Relaxed point defects in MgCdGe2As4 (I-4)

Each is one defect in a periodic cell, named by the atoms that it adds and removes. Nearby atoms may have rearranged, and its site needn't be the most stable one. Unless it was free, the lattice is the bulk crystal's, which may come from another functional.

One interstitial Cd atom (As24Cd7Ge12Mg6), relaxed in r2SCAN+rVV10:
49
Lattice="2.9747 -8.9241 -5.571 2.9747 8.9241 -5.571 8.9241 -2.9747 5.571" pbc="T T T"
Cd 6.113 -2.861 -8.064
As 4.579 1.268 -7.022
As 4.385 -4.759 -6.89
As 7.628 -1.251 -6.777
Ge 5.994 -5.99 -5.555
Mg 3.007 -2.995 -5.578
Ge 11.85 -0.088 -5.492
Ge 6.006 0.032 -5.529
Mg 8.962 -2.984 -5.419
Mg 3.057 8.774 -5.437
As 4.474 4.458 -4.308
As 4.637 -7.465 -4.177
As 13.206 -4.539 -4.19
As 4.671 -1.53 -4.222
As 7.28 1.595 -4.176
As 7.307 -4.499 -4.14
As 10.542 -1.499 -4.021
Cd 2.997 -5.889 -2.858
Ge 5.861 3.08 -2.863
Ge 6.004 -8.9 -2.783
Cd 9.046 -6.017 -2.82
Ge 5.97 -2.999 -2.777
Ge 11.959 -3.027 -2.772
Cd 3.062 0.026 -2.832
Cd 8.842 0.046 -2.704
As 7.242 4.641 -1.659
As 1.493 -1.614 -1.464
As 7.509 -7.616 -1.371
As 4.474 -4.31 -1.362
As 10.477 -4.33 -1.368
As 4.535 1.674 -1.39
As 10.354 1.757 -1.394
As 7.417 -1.677 -1.334
As 10.277 -10.584 -1.079
Mg 11.904 -0.132 -0.295
Ge 8.615 3.215 -0.213
Ge 2.928 -2.956 -0.061
Mg 5.986 -5.966 -0.048
Ge 8.983 -2.982 -0.019
Mg 6.015 0.058 -0.029
As 4.262 -1.365 1.226
As 10.237 -7.416 1.331
As 7.606 -4.469 1.317
As 7.708 1.423 1.337
As 10.281 -1.464 1.386
Cd 10.414 1.512 1.441
Cd 5.966 -2.831 2.552
Ge 8.918 -5.942 2.741
Ge 8.652 -0.293 2.972

One interstitial Cd atom (As24Cd7Ge12Mg6, charge -2), loosely relaxed in r2SCAN+rVV10:
49
Lattice="2.9747 -8.9241 -5.571 2.9747 8.9241 -5.571 8.9241 -2.9747 5.571" pbc="T T T"
Cd 5.967 -2.988 -8.397
As 4.477 -4.737 -7.141
As 7.475 -1.331 -6.97
As 4.523 1.284 -7.034
Ge 5.963 -5.991 -5.704
Ge 5.935 -0.06 -5.599
Mg 8.916 -2.937 -5.539
Ge 11.532 -0.079 -5.087
As 4.547 4.465 -4.357
As 4.684 -7.515 -4.307
As 7.317 -4.55 -4.275
As 4.621 -1.684 -4.3
As 13.22 -4.387 -4.183
As 7.246 1.519 -4.23
As 10.228 -1.576 -3.734
Cd 2.938 -6.056 -3.05
Cd 9.045 -6.008 -2.959
Cd 3.027 -0.082 -2.926
Ge 5.893 3.058 -2.908
Ge 5.944 -3.13 -2.84
Ge 5.991 -8.849 -2.735
Ge 11.872 -3.047 -2.709
Cd 9.215 -8.831 -2.629
Cd 8.615 0.147 -2.46
As 4.358 -4.407 -1.516
As 4.525 1.626 -1.484
As 7.381 4.483 -1.512
As 10.463 -4.501 -1.362
As 1.416 -1.563 -1.434
As 10.34 1.831 -1.394
As 7.28 -1.791 -1.291
As 7.326 -7.52 -1.113
As 10.519 -9.872 -0.62
Mg 11.984 0.125 -0.364
Mg 11.858 -6.281 -0.051
Ge 9.022 -3.022 -0.077
Ge 2.987 -2.9 -0.084
Ge 8.843 3.182 -0.05
Mg 5.942 0.045 -0.021
Mg 11.862 5.911 -0.02
Mg 5.858 -5.74 0.088
As 10.609 -1.544 0.968
As 7.871 1.326 1.177
As 7.521 -4.239 1.405
As 10.032 -7.374 1.504
As 4.427 -1.412 1.493
Ge 9.128 -0.453 2.606
Ge 8.795 -5.774 2.762
Cd 6.288 -2.743 3.199

One interstitial Cd atom (As24Cd7Ge12Mg6, charge -1, atomic moments summing to 0.5 μB), relaxed in r2SCAN+rVV10:
49
Lattice="2.9747 -8.9241 -5.571 2.9747 8.9241 -5.571 8.9241 -2.9747 5.571" pbc="T T T"
Cd 6.084 -2.902 -8.028
As 4.555 1.29 -6.999
As 4.349 -4.802 -6.847
As 7.62 -1.262 -6.788
Mg 3.013 -2.98 -5.586
Ge 5.997 -6.004 -5.547
Mg 8.996 -2.992 -5.463
Ge 11.872 -0.09 -5.49
Ge 6.006 0.039 -5.536
Mg 3.079 8.738 -5.412
As 4.45 4.484 -4.31
As 4.644 -7.471 -4.154
As 13.211 -4.55 -4.155
As 7.342 -4.5 -4.179
As 4.668 -1.513 -4.227
As 7.279 1.597 -4.18
As 10.537 -1.488 -4.029
Ge 5.831 3.073 -2.894
Ge 6.019 -8.908 -2.782
Cd 9.035 -6.006 -2.817
Cd 3.001 -5.889 -2.839
Ge 5.993 -2.998 -2.815
Ge 11.958 -3.016 -2.779
Cd 3.032 0.029 -2.838
Cd 8.853 0.061 -2.711
As 7.253 4.619 -1.709
As 1.498 -1.637 -1.47
As 7.515 -7.617 -1.361
As 4.506 -4.289 -1.396
As 10.474 -4.32 -1.375
As 7.415 -1.662 -1.354
As 4.529 1.661 -1.397
As 10.356 1.766 -1.38
As 10.271 -10.638 -1.045
Mg 11.884 -0.108 -0.251
Ge 8.612 3.222 -0.214
Mg 5.979 -5.957 -0.054
Ge 2.972 -2.956 -0.053
Ge 8.961 -2.988 -0.025
Mg 6.056 0.099 -0.027
As 4.294 -1.314 1.211
As 10.266 -7.418 1.329
As 7.593 -4.471 1.316
As 10.243 -1.471 1.384
As 7.717 1.457 1.364
Cd 10.397 1.496 1.48
Cd 5.967 -2.815 2.533
Ge 8.908 -5.96 2.727
Ge 8.607 -0.325 2.986

One interstitial Cd atom (As24Cd7Ge12Mg6, charge +1, atomic moments summing to 0.5 μB), relaxed in r2SCAN+rVV10:
49
Lattice="2.9747 -8.9241 -5.571 2.9747 8.9241 -5.571 8.9241 -2.9747 5.571" pbc="T T T"
Cd 6.183 -2.834 -8.143
As 4.577 1.248 -7.047
As 4.421 -4.686 -6.905
As 7.62 -1.236 -6.793
Ge 5.989 -5.976 -5.558
Mg 2.984 -2.978 -5.56
Ge 5.982 0.013 -5.53
Ge 11.857 -0.044 -5.505
Mg 3.028 8.844 -5.494
Mg 8.936 -2.977 -5.435
As 4.52 4.425 -4.312
As 4.635 -7.459 -4.192
As 13.203 -4.506 -4.217
As 4.649 -1.525 -4.207
As 7.281 1.564 -4.188
As 7.289 -4.478 -4.148
As 10.559 -1.507 -4.075
Ge 5.866 3.009 -2.851
Ge 6.004 -8.886 -2.789
Cd 8.997 -5.978 -2.791
Cd 3.019 -5.898 -2.838
Ge 5.952 -2.995 -2.772
Ge 11.928 -3.027 -2.775
Cd 3.03 0.012 -2.815
Cd 8.841 -0.004 -2.746
As 7.249 4.515 -1.561
As 7.483 -7.593 -1.36
As 4.475 -4.306 -1.353
As 10.457 -4.319 -1.355
As 1.473 -1.618 -1.431
As 4.506 1.652 -1.379
As 10.349 1.716 -1.412
As 7.401 -1.671 -1.339
As 10.313 -10.449 -1.189
Mg 11.934 -0.159 -0.297
Ge 8.701 3.15 -0.175
Ge 2.94 -2.951 -0.053
Mg 5.971 -5.955 -0.03
Ge 8.947 -2.98 -0.014
Mg 5.97 0.017 -0.015
As 7.602 -4.479 1.342
As 4.27 -1.424 1.3
As 7.64 1.445 1.345
As 10.248 -7.423 1.36
As 10.273 -1.459 1.38
Cd 10.5 1.528 1.411
Cd 5.947 -2.915 2.643
Ge 8.929 -5.941 2.751
Ge 8.763 -0.19 2.927
